Relaxed structures: LiBaAlF6

One point defect at a time was put into LiBaAlF6: F vacancy; Ne interstitial. The perfect cell has 27 atoms. Its lattice was held, and the atoms relaxed.

LiBaAlF6 (P312), relaxed in PBEsol (VASP):
{"group": "P312", "cell": {"a": 5.149, "c": 5.437}, "sites": [["Al", "1e", "2/3", "1/3", 0], ["Ba", "1d", "1/3", "2/3", 0.5], ["F", "6l", 0.3629, 0.0614, 0.8067], ["Li", "1a", 0, 0, 0]]}

LiBaAlF6 (P312), relaxed in BLYP+D3 (SIESTA):
{"group": "P312", "cell": {"a": 5.242, "c": 5.57}, "sites": [["Al", "1e", "2/3", "1/3", 0], ["Ba", "1d", "1/3", "2/3", 0.5], ["F", "6l", 0.3605, 0.0624, 0.8065], ["Li", "1a", 0, 0, 0]]}

A neutral F vacancy in LiBaAlF6 (P312), 27-atom cell, spin-polarized, relaxed in r2SCAN (VASP):
26
Lattice="5.121 0 5.4967 -2.5605 4.4349 5.4967 -2.5605 -4.4349 5.4967" pbc="T T T"
F -0.605 -1.6 4.444
F -1.105 1.277 4.483
Li -0.102 -0.036 5.585
F -1.459 -3.121 6.519
F 0.592 -1.613 6.549
F 1.069 1.274 6.457
F -1.761 0.25 6.576
F 3.495 0.357 6.615
F -1.933 2.814 6.558
Ba -2.598 -1.563 8.249
Ba 2.549 -1.435 8.239
Ba 0.027 2.995 8.258
F -0.572 -1.613 9.894
F -3.39 0.267 9.919
F -1.066 1.365 9.94
F 1.99 2.837 9.942
F 1.536 -3.089 9.965
F 1.666 0.296 9.953
Al 0.029 -2.956 10.974
Li -5.09 -0.002 10.994
Li -0.004 0.003 10.985
Al -2.548 1.475 10.972
Al 2.541 1.478 11.015
F 0.546 -1.579 12.045
F -1.686 0.27 12.015
F 1.056 1.376 12.033

A neutral F vacancy in LiBaAlF6 (P312), 27-atom cell, spin-polarized, relaxed in PBEsol (VASP):
26
Lattice="5.1487 0 5.4371 -2.5744 4.4589 5.4371 -2.5744 -4.4589 5.4371" pbc="T T T"
F -0.619 -1.612 4.378
F -1.108 1.297 4.421
Li -0.096 -0.028 5.519
F 1.077 1.296 6.423
F -1.467 -3.126 6.462
F 0.609 -1.62 6.483
F -1.771 0.243 6.518
F -1.931 2.824 6.501
F 3.51 0.351 6.56
Ba 2.56 -1.446 8.149
Ba -2.61 -1.569 8.161
Ba 0.028 3.015 8.166
F 1.524 -3.122 9.823
F -0.592 -1.631 9.774
F -3.402 0.262 9.8
F 1.685 0.287 9.834
F -1.071 1.384 9.813
F 1.985 2.845 9.824
Al -2.563 1.487 10.85
Al 0.026 -2.972 10.864
Li -5.118 -0.001 10.875
Li -0.008 0.012 10.858
Al 2.557 1.483 10.898
F 0.571 -1.588 11.919
F -1.701 0.27 11.897
F 1.065 1.388 11.921

A neutral F vacancy in LiBaAlF6 (P312), 27-atom cell, spin-polarized, relaxed in BLYP+D3 (SIESTA):
26
Lattice="5.242 0 5.5701 -2.621 4.5397 5.5701 -2.621 -4.5397 5.5701" pbc="T T T"
F -0.567 -1.588 4.499
F -1.104 1.302 4.557
Al 2.615 1.456 5.516
Li -2.582 -4.515 5.589
Li -0.115 -0.019 5.736
F -1.477 -3.154 6.644
F 0.662 -1.642 6.648
F 1.067 1.297 6.614
F -1.802 0.26 6.704
F 3.611 0.36 6.737
F -1.987 2.894 6.667
Ba -2.744 -1.569 8.351
Ba 2.649 -1.483 8.366
Ba 0.02 3.089 8.379
F 1.572 -3.211 10.042
F -0.636 -1.694 9.951
F -3.496 0.318 10.041
F -1.082 1.38 10.041
F 2.054 2.902 10.047
F 1.718 0.289 10.071
Li -0.023 -0.028 11.077
Al -2.59 1.53 11.125
Al 2.603 1.51 11.166
F 0.541 -1.621 12.151
F -1.724 0.264 12.176
F 1.073 1.393 12.2

A neutral Ne interstitial in LiBaAlF6 (P312), 27-atom cell, relaxed in r2SCAN (VASP):
{"group": "R32", "cell": {"a": 8.87, "c": 16.49}, "sites": [["Al", "9e", 0, 0.6653, 0.5], ["Ba", "9d", 0, 0.3394, 0], ["F", "18f", 0.0763, 0.8559, 0.5645], ["F", "18f", 0.0805, 0.861, 0.2287], ["F", "18f", 0.0854, 0.859, 0.8958], ["Li", "3b", 0, 0, 0.5], ["Li", "6c", 0, 0, 0.1666], ["Ne", "3a", 0, 0, 0]]}

A neutral Ne interstitial in LiBaAlF6 (P312), 27-atom cell, relaxed in PBEsol (VASP):
{"group": "R32", "cell": {"a": 8.918, "c": 16.311}, "sites": [["Al", "9e", 0, 0.6656, 0.5], ["Ba", "9d", 0, 0.3391, 0], ["F", "18f", 0.0776, 0.8562, 0.5654], ["F", "18f", 0.0819, 0.8612, 0.2295], ["F", "18f", 0.0867, 0.8589, 0.8966], ["Li", "3b", 0, 0, 0.5], ["Li", "6c", 0, 0, 0.1667], ["Ne", "3a", 0, 0, 0]]}
